Relaxed surfaces of Mo3Ge (Pm-3n)

Miller indices refer to the conventional cell with roughly a = 4.9 Å. A slab's termination, or an adsorbate's site, needn't be the most stable one. Unless it was free, the lattice is the bulk crystal's, which may come from another functional.

A (100) slab (8 Ge and 24 Mo atoms), relaxed in r2SCAN:
32
Lattice="6.9784 0 0 0 6.9784 0 0 0 24.4489" pbc="T T F"
Mo 1.745 1.745 7.58
Ge 3.57 3.57 8.35
Ge 6.898 6.898 8.35
Mo 4.315 0.94 8.692
Mo 6.153 2.549 8.692
Mo 0.94 4.315 8.692
Mo 2.549 6.153 8.692
Mo 5.234 5.234 9.547
Mo 1.745 1.745 9.825
Mo 6.136 0.882 10.983
Mo 4.332 2.607 10.983
Ge 6.964 3.503 11.029
Mo 2.607 4.332 10.983
Mo 0.882 6.136 10.983
Ge 3.503 6.964 11.029
Mo 5.234 5.234 12.081
Mo 1.745 1.745 12.367
Ge 0.014 0.014 13.42
Ge 3.475 3.475 13.42
Mo 4.371 0.842 13.466
Mo 6.096 2.647 13.466
Mo 0.842 4.371 13.466
Mo 2.647 6.096 13.466
Mo 5.234 5.234 14.624
Mo 1.745 1.745 14.902
Mo 6.038 0.825 15.757
Mo 4.429 2.664 15.757
Mo 2.664 4.429 15.757
Mo 0.825 6.038 15.757
Ge 3.408 0.081 16.099
Ge 0.081 3.408 16.099
Mo 5.234 5.234 16.869

A (100) slab with CO added as an adsorbate (1 C, 8 Ge, 24 Mo and 1 O atoms), relaxed in r2SCAN with the first 23 atoms held:
34
Lattice="6.9784 0 0 0 6.9784 0 0 0 24.4489" pbc="T T F"
Mo 1.745 1.745 6.33
Ge 3.57 3.57 7.1
Ge 6.898 6.898 7.1
Mo 4.315 0.94 7.442
Mo 6.153 2.549 7.442
Mo 0.94 4.315 7.442
Mo 2.549 6.153 7.442
Mo 5.234 5.234 8.297
Mo 1.745 1.745 8.575
Mo 6.136 0.882 9.733
Mo 4.332 2.607 9.733
Mo 2.607 4.332 9.733
Mo 0.882 6.136 9.733
Ge 6.964 3.503 9.779
Ge 3.503 6.964 9.779
Mo 5.234 5.234 10.831
Mo 1.745 1.745 11.117
Ge 0.014 0.014 12.17
Mo 4.371 0.842 12.216
Mo 6.096 2.647 12.216
Ge 3.475 3.475 12.17
Mo 0.842 4.371 12.216
Mo 2.647 6.096 12.216
Mo 5.255 5.233 13.382
Mo 1.742 1.732 13.641
Mo 4.427 2.654 14.513
Mo 2.687 4.375 14.53
Mo 0.911 6.017 14.505
Mo 6.085 0.784 14.641
Ge 3.445 0.053 14.77
Ge 0.065 3.431 14.822
Mo 5.183 5.133 15.704
C 6.334 6.972 16.442
O 6.254 6.366 17.477

A (100) slab with CO added as an adsorbate (1 C, 8 Ge, 24 Mo and 1 O atoms), relaxed in r2SCAN with the first 23 atoms held:
34
Lattice="6.9784 0 0 0 6.9784 0 0 0 24.4489" pbc="T T F"
Mo 1.745 1.745 6.33
Ge 3.57 3.57 7.1
Ge 6.898 6.898 7.1
Mo 4.315 0.94 7.442
Mo 6.153 2.549 7.442
Mo 0.94 4.315 7.442
Mo 2.549 6.153 7.442
Mo 5.234 5.234 8.297
Mo 1.745 1.745 8.575
Mo 6.136 0.882 9.733
Mo 4.332 2.607 9.733
Mo 2.607 4.332 9.733
Mo 0.882 6.136 9.733
Ge 6.964 3.503 9.779
Ge 3.503 6.964 9.779
Mo 5.234 5.234 10.831
Mo 1.745 1.745 11.117
Ge 0.014 0.014 12.17
Mo 4.371 0.842 12.216
Mo 6.096 2.647 12.216
Ge 3.475 3.475 12.17
Mo 0.842 4.371 12.216
Mo 2.647 6.096 12.216
Mo 5.242 5.242 13.381
Mo 1.734 1.734 13.636
Mo 4.407 2.649 14.519
Mo 2.649 4.407 14.519
Mo 6.051 0.873 14.561
Mo 0.873 6.051 14.561
Ge 3.451 0.052 14.809
Ge 0.052 3.451 14.809
Mo 5.166 5.166 15.712
C 6.645 6.645 16.291
O 6.386 6.386 17.443

A (100) slab (8 Ge and 24 Mo atoms), relaxed in HSE06+D4 with the first 23 atoms held:
32
Lattice="6.9784 0 0 0 6.9784 0 0 0 24.4489" pbc="T T F"
Mo 1.745 1.745 6.33
Ge 3.57 3.57 7.1
Ge 6.898 6.898 7.1
Mo 4.315 0.94 7.442
Mo 6.153 2.549 7.442
Mo 0.94 4.315 7.442
Mo 2.549 6.153 7.442
Mo 5.234 5.234 8.297
Mo 1.745 1.745 8.575
Mo 6.136 0.882 9.733
Mo 4.332 2.607 9.733
Mo 2.607 4.332 9.733
Mo 0.882 6.136 9.733
Ge 6.964 3.503 9.779
Ge 3.503 6.964 9.779
Mo 5.234 5.234 10.831
Mo 1.745 1.745 11.117
Ge 0.014 0.014 12.17
Mo 4.371 0.842 12.216
Mo 6.096 2.647 12.216
Ge 3.475 3.475 12.17
Mo 0.842 4.371 12.216
Mo 2.647 6.096 12.216
Mo 5.234 5.234 13.343
Mo 1.745 1.745 13.612
Mo 6.018 0.826 14.46
Mo 4.45 2.663 14.46
Mo 2.663 4.45 14.46
Mo 0.826 6.018 14.46
Ge 3.4 0.09 14.811
Ge 0.09 3.4 14.811
Mo 5.234 5.234 15.548

A (100) slab with CO added as an adsorbate (1 C, 8 Ge, 24 Mo and 1 O atoms), relaxed in HSE06+D4 with the first 23 atoms held:
34
Lattice="6.9784 0 0 0 6.9784 0 0 0 24.4489" pbc="T T F"
Mo 1.745 1.745 6.33
Ge 3.57 3.57 7.1
Ge 6.898 6.898 7.1
Mo 4.315 0.94 7.442
Mo 6.153 2.549 7.442
Mo 0.94 4.315 7.442
Mo 2.549 6.153 7.442
Mo 5.234 5.234 8.297
Mo 1.745 1.745 8.575
Mo 6.136 0.882 9.733
Mo 4.332 2.607 9.733
Mo 2.607 4.332 9.733
Mo 0.882 6.136 9.733
Ge 6.964 3.503 9.779
Ge 3.503 6.964 9.779
Mo 5.234 5.234 10.831
Mo 1.745 1.745 11.117
Ge 0.014 0.014 12.17
Mo 4.371 0.842 12.216
Mo 6.096 2.647 12.216
Ge 3.475 3.475 12.17
Mo 0.842 4.371 12.216
Mo 2.647 6.096 12.216
Mo 5.261 5.232 13.355
Mo 1.743 1.731 13.611
Mo 4.435 2.659 14.459
Mo 2.684 4.373 14.484
Mo 0.925 6.008 14.453
Mo 6.076 0.777 14.586
Ge 3.448 0.06 14.736
Ge 0.069 3.431 14.78
Mo 5.181 5.124 15.642
C 6.332 6.965 16.368
O 6.254 6.365 17.398
